Relaxed structures from a DFT study of CO2 adsorbed on Rh(111) precovered with 9.9 O per nm²

They can include metastable forms and reference structures, such as a clean host or a free molecule. Learned potentials proposed many of the starting structures, and made any amorphous part.

A slab (CO12Rh64), relaxed in rev-vdW-DF2 with the first 32 atoms held:
77
Lattice="10.7803 0 0 -5.3901 9.336 0 0 0 25" pbc="T T F"
Rh 0 1.556 6
Rh 2.695 1.556 6
Rh 5.39 1.556 6
Rh 8.085 1.556 6
Rh -1.347 3.89 6
Rh 1.347 3.89 6
Rh 4.043 3.89 6
Rh 6.738 3.89 6
Rh -2.695 6.224 6
Rh 0 6.224 6
Rh 2.695 6.224 6
Rh 5.39 6.224 6
Rh -4.043 8.558 6
Rh -1.348 8.558 6
Rh 1.348 8.558 6
Rh 4.043 8.558 6
Rh 1.347 0.778 8.2
Rh 4.043 0.778 8.2
Rh 6.738 0.778 8.2
Rh 9.433 0.778 8.2
Rh 0 3.112 8.2
Rh 2.695 3.112 8.2
Rh 5.39 3.112 8.2
Rh 8.085 3.112 8.2
Rh -1.347 5.446 8.2
Rh 1.347 5.446 8.2
Rh 4.043 5.446 8.2
Rh 6.738 5.446 8.2
Rh -2.695 7.78 8.2
Rh 0 7.78 8.2
Rh 2.695 7.78 8.2
Rh 5.39 7.78 8.2
Rh 2.694 0.002 10.325
Rh 8.087 0.003 10.339
Rh -0.001 4.67 10.326
Rh 5.392 4.671 10.339
Rh 1.342 2.331 10.351
Rh 4.043 2.33 10.379
Rh 6.75 2.341 10.384
Rh 9.428 2.334 10.414
Rh 2.696 4.662 10.377
Rh 8.084 4.662 10.41
Rh -1.353 6.998 10.351
Rh 1.348 6.998 10.379
Rh 4.055 7.008 10.384
Rh 6.732 7.001 10.412
Rh 0.001 9.331 10.378
Rh 5.389 9.33 10.409
Rh 5.299 1.508 12.605
Rh 2.707 1.563 12.558
Rh 3.954 3.843 12.63
Rh 1.351 3.906 12.561
Rh 0.01 6.231 12.559
Rh 2.604 6.176 12.605
Rh 1.26 8.51 12.63
Rh -1.343 8.575 12.56
Rh 0.002 1.567 12.742
Rh 8.049 1.571 12.689
Rh -1.359 3.89 12.668
Rh 6.72 3.859 12.692
Rh -2.692 6.234 12.741
Rh 5.354 6.24 12.69
Rh 4.026 8.527 12.693
Rh -4.053 8.558 12.657
O 6.629 0.738 13.84
O 5.294 3.039 13.846
O 3.934 5.406 13.839
O 2.599 7.707 13.846
O 1.465 0.813 13.859
O 9.391 0.76 13.894
O 0.084 3.204 13.865
O 6.697 5.426 13.894
O -1.23 5.483 13.861
O -2.613 7.873 13.864
O 5.624 7.931 15.847
C -4.248 8.448 16.378
O -3.346 8.961 16.913

A slab (CO12Rh64), relaxed in rev-vdW-DF2 with the first 32 atoms held:
77
Lattice="10.7803 0 0 -5.3901 9.336 0 0 0 25" pbc="T T F"
Rh 0 1.556 6
Rh 2.695 1.556 6
Rh 5.39 1.556 6
Rh 8.085 1.556 6
Rh -1.347 3.89 6
Rh 1.347 3.89 6
Rh 4.043 3.89 6
Rh 6.738 3.89 6
Rh -2.695 6.224 6
Rh 0 6.224 6
Rh 2.695 6.224 6
Rh 5.39 6.224 6
Rh -4.043 8.558 6
Rh -1.348 8.558 6
Rh 1.348 8.558 6
Rh 4.043 8.558 6
Rh 1.347 0.778 8.2
Rh 4.043 0.778 8.2
Rh 6.738 0.778 8.2
Rh 9.433 0.778 8.2
Rh 0 3.112 8.2
Rh 2.695 3.112 8.2
Rh 5.39 3.112 8.2
Rh 8.085 3.112 8.2
Rh -1.347 5.446 8.2
Rh 1.347 5.446 8.2
Rh 4.043 5.446 8.2
Rh 6.738 5.446 8.2
Rh -2.695 7.78 8.2
Rh 0 7.78 8.2
Rh 2.695 7.78 8.2
Rh 5.39 7.78 8.2
Rh -1.349 2.336 10.325
Rh 4.044 2.337 10.339
Rh -4.043 7.003 10.327
Rh 1.349 7.005 10.339
Rh 5.385 9.331 10.35
Rh 5.403 0.006 10.384
Rh 8.08 -0.001 10.414
Rh 1.349 2.329 10.376
Rh 6.737 2.328 10.411
Rh 0.001 4.664 10.378
Rh 2.708 4.675 10.384
Rh 5.384 4.667 10.414
Rh 8.079 4.664 10.352
Rh -1.346 6.996 10.377
Rh 4.042 6.996 10.411
Rh -2.694 9.332 10.378
Rh 2.607 1.507 12.626
Rh 0.003 1.571 12.552
Rh 1.255 3.843 12.601
Rh -1.337 3.896 12.56
Rh -2.692 6.24 12.562
Rh -0.089 6.176 12.631
Rh -1.44 8.509 12.605
Rh -4.033 8.565 12.56
Rh 5.372 1.525 12.692
Rh 8.074 1.556 12.669
Rh 4.006 3.905 12.69
Rh 6.74 3.901 12.745
Rh 2.678 6.193 12.692
Rh 5.378 6.223 12.669
Rh 1.312 8.573 12.689
Rh 4.046 8.569 12.744
O 3.946 0.706 13.844
O 2.583 3.07 13.841
O 1.252 5.372 13.844
O -0.109 7.739 13.84
O 9.519 0.871 13.866
O 5.347 3.092 13.895
O 8.202 3.149 13.86
O 6.821 5.538 13.865
O 2.653 7.761 13.895
O 5.507 7.816 13.86
O 1.281 0.904 16.004
C 0.708 1.924 16.042
O 0.133 2.942 16.072

A slab (CO12Rh64), relaxed in rev-vdW-DF2 with the first 32 atoms held:
77
Lattice="10.7803 0 0 -5.3901 9.336 0 0 0 25" pbc="T T F"
Rh 0 1.556 6
Rh 2.695 1.556 6
Rh 5.39 1.556 6
Rh 8.085 1.556 6
Rh -1.347 3.89 6
Rh 1.347 3.89 6
Rh 4.043 3.89 6
Rh 6.738 3.89 6
Rh -2.695 6.224 6
Rh 0 6.224 6
Rh 2.695 6.224 6
Rh 5.39 6.224 6
Rh -4.043 8.558 6
Rh -1.348 8.558 6
Rh 1.348 8.558 6
Rh 4.043 8.558 6
Rh 1.347 0.778 8.2
Rh 4.043 0.778 8.2
Rh 6.738 0.778 8.2
Rh 9.433 0.778 8.2
Rh 0 3.112 8.2
Rh 2.695 3.112 8.2
Rh 5.39 3.112 8.2
Rh 8.085 3.112 8.2
Rh -1.347 5.446 8.2
Rh 1.347 5.446 8.2
Rh 4.043 5.446 8.2
Rh 6.738 5.446 8.2
Rh -2.695 7.78 8.2
Rh 0 7.78 8.2
Rh 2.695 7.78 8.2
Rh 5.39 7.78 8.2
Rh -1.348 2.336 10.326
Rh 4.044 2.337 10.339
Rh -4.044 7.004 10.326
Rh 1.349 7.005 10.339
Rh 5.403 0.006 10.384
Rh 8.08 -0.001 10.414
Rh 1.348 2.329 10.377
Rh 6.736 2.328 10.411
Rh 0.001 4.664 10.379
Rh 2.708 4.674 10.383
Rh 5.385 4.667 10.414
Rh 8.08 4.664 10.351
Rh -1.346 6.997 10.377
Rh 4.041 6.996 10.409
Rh -2.695 9.332 10.38
Rh 5.384 9.332 10.351
Rh 2.606 1.509 12.63
Rh 0.003 1.572 12.561
Rh 1.255 3.842 12.605
Rh -1.338 3.897 12.559
Rh -2.692 6.24 12.56
Rh -0.089 6.176 12.629
Rh -1.44 8.51 12.604
Rh -4.032 8.565 12.558
Rh 5.372 1.525 12.692
Rh 8.073 1.555 12.669
Rh 4.006 3.905 12.69
Rh 6.739 3.901 12.746
Rh 2.677 6.191 12.686
Rh 5.38 6.223 12.663
Rh 1.31 8.574 12.688
Rh 4.045 8.57 12.74
O 3.946 0.704 13.846
O 2.586 3.072 13.839
O 1.251 5.374 13.845
O -0.109 7.74 13.84
O 9.517 0.869 13.864
O 5.347 3.091 13.894
O 8.203 3.149 13.861
O 6.822 5.541 13.864
O 2.653 7.759 13.893
O 5.507 7.816 13.861
O 4.079 5.676 15.838
C 4.076 6.73 16.35
O 4.074 7.777 16.866

A slab (CO12Rh64), relaxed in rev-vdW-DF2 with the first 32 atoms held:
77
Lattice="10.7803 0 0 -5.3901 9.336 0 0 0 25" pbc="T T F"
Rh 0 1.556 6
Rh 2.695 1.556 6
Rh 5.39 1.556 6
Rh 8.085 1.556 6
Rh -1.347 3.89 6
Rh 1.347 3.89 6
Rh 4.043 3.89 6
Rh 6.738 3.89 6
Rh -2.695 6.224 6
Rh 0 6.224 6
Rh 2.695 6.224 6
Rh 5.39 6.224 6
Rh -4.043 8.558 6
Rh -1.348 8.558 6
Rh 1.348 8.558 6
Rh 4.043 8.558 6
Rh 1.347 0.778 8.2
Rh 4.043 0.778 8.2
Rh 6.738 0.778 8.2
Rh 9.433 0.778 8.2
Rh 0 3.112 8.2
Rh 2.695 3.112 8.2
Rh 5.39 3.112 8.2
Rh 8.085 3.112 8.2
Rh -1.347 5.446 8.2
Rh 1.347 5.446 8.2
Rh 4.043 5.446 8.2
Rh 6.738 5.446 8.2
Rh -2.695 7.78 8.2
Rh 0 7.78 8.2
Rh 2.695 7.78 8.2
Rh 5.39 7.78 8.2
Rh -1.348 2.335 10.325
Rh 4.044 2.337 10.339
Rh -4.043 7.004 10.327
Rh 1.349 7.005 10.339
Rh 5.403 0.007 10.384
Rh 8.08 0 10.414
Rh 1.349 2.329 10.377
Rh 6.736 2.328 10.411
Rh 0.001 4.664 10.377
Rh 2.708 4.675 10.384
Rh 5.385 4.668 10.414
Rh 8.079 4.665 10.35
Rh -1.346 6.997 10.377
Rh 4.041 6.996 10.411
Rh -2.694 9.332 10.379
Rh 5.385 9.332 10.352
Rh -1.338 3.897 12.549
Rh 2.606 1.508 12.631
Rh 0.003 1.572 12.562
Rh 1.256 3.841 12.602
Rh -2.691 6.24 12.563
Rh -0.089 6.178 12.626
Rh -1.44 8.51 12.605
Rh -4.033 8.565 12.56
Rh 5.373 1.525 12.692
Rh 8.074 1.556 12.669
Rh 4.007 3.905 12.689
Rh 6.741 3.901 12.744
Rh 2.678 6.192 12.693
Rh 5.378 6.224 12.668
Rh 1.312 8.573 12.689
Rh 4.045 8.569 12.745
O 3.946 0.705 13.846
O 2.586 3.073 13.838
O 1.248 5.371 13.847
O -0.108 7.74 13.838
O 9.516 0.871 13.865
O 5.348 3.093 13.895
O 8.206 3.151 13.862
O 6.82 5.539 13.864
O 2.652 7.76 13.895
O 5.508 7.817 13.861
C -0.694 4.358 16.042
O -1.291 5.362 15.994
O -0.098 3.352 16.083

A slab (CO12Rh64), relaxed in rev-vdW-DF2 with the first 32 atoms held:
77
Lattice="10.7803 0 0 -5.3901 9.336 0 0 0 25" pbc="T T F"
Rh 0 1.556 6
Rh 2.695 1.556 6
Rh 5.39 1.556 6
Rh 8.085 1.556 6
Rh -1.347 3.89 6
Rh 1.347 3.89 6
Rh 4.043 3.89 6
Rh 6.738 3.89 6
Rh -2.695 6.224 6
Rh 0 6.224 6
Rh 2.695 6.224 6
Rh 5.39 6.224 6
Rh -4.043 8.558 6
Rh -1.348 8.558 6
Rh 1.348 8.558 6
Rh 4.043 8.558 6
Rh 1.347 0.778 8.2
Rh 4.043 0.778 8.2
Rh 6.738 0.778 8.2
Rh 9.433 0.778 8.2
Rh 0 3.112 8.2
Rh 2.695 3.112 8.2
Rh 5.39 3.112 8.2
Rh 8.085 3.112 8.2
Rh -1.347 5.446 8.2
Rh 1.347 5.446 8.2
Rh 4.043 5.446 8.2
Rh 6.738 5.446 8.2
Rh -2.695 7.78 8.2
Rh 0 7.78 8.2
Rh 2.695 7.78 8.2
Rh 5.39 7.78 8.2
Rh -1.348 2.336 10.326
Rh 4.044 2.337 10.338
Rh -4.043 7.004 10.326
Rh 1.349 7.005 10.339
Rh 5.403 0.006 10.382
Rh 8.08 -0.001 10.414
Rh 1.349 2.328 10.377
Rh 6.737 2.328 10.409
Rh 0.001 4.664 10.379
Rh 2.708 4.674 10.384
Rh 5.385 4.668 10.414
Rh 8.079 4.664 10.351
Rh -1.347 6.997 10.377
Rh 4.042 6.996 10.411
Rh -2.694 9.332 10.379
Rh 5.385 9.332 10.351
Rh 2.605 1.509 12.63
Rh 0.003 1.571 12.561
Rh 1.255 3.841 12.605
Rh -1.337 3.896 12.558
Rh -2.692 6.24 12.56
Rh -0.089 6.176 12.63
Rh -1.439 8.508 12.603
Rh -4.032 8.565 12.558
Rh 5.373 1.525 12.679
Rh 8.074 1.555 12.669
Rh 4.005 3.906 12.688
Rh 6.741 3.901 12.743
Rh 2.677 6.193 12.692
Rh 5.378 6.223 12.669
Rh 1.312 8.573 12.688
Rh 4.044 8.569 12.746
O 3.95 0.705 13.844
O 2.586 3.072 13.84
O 1.25 5.372 13.846
O -0.11 7.74 13.84
O 9.517 0.872 13.864
O 5.347 3.09 13.893
O 8.204 3.15 13.861
O 6.822 5.538 13.865
O 2.651 7.759 13.893
O 5.508 7.816 13.861
O 6.565 0.863 15.827
C 5.618 1.3 16.361
O 4.678 1.735 16.898
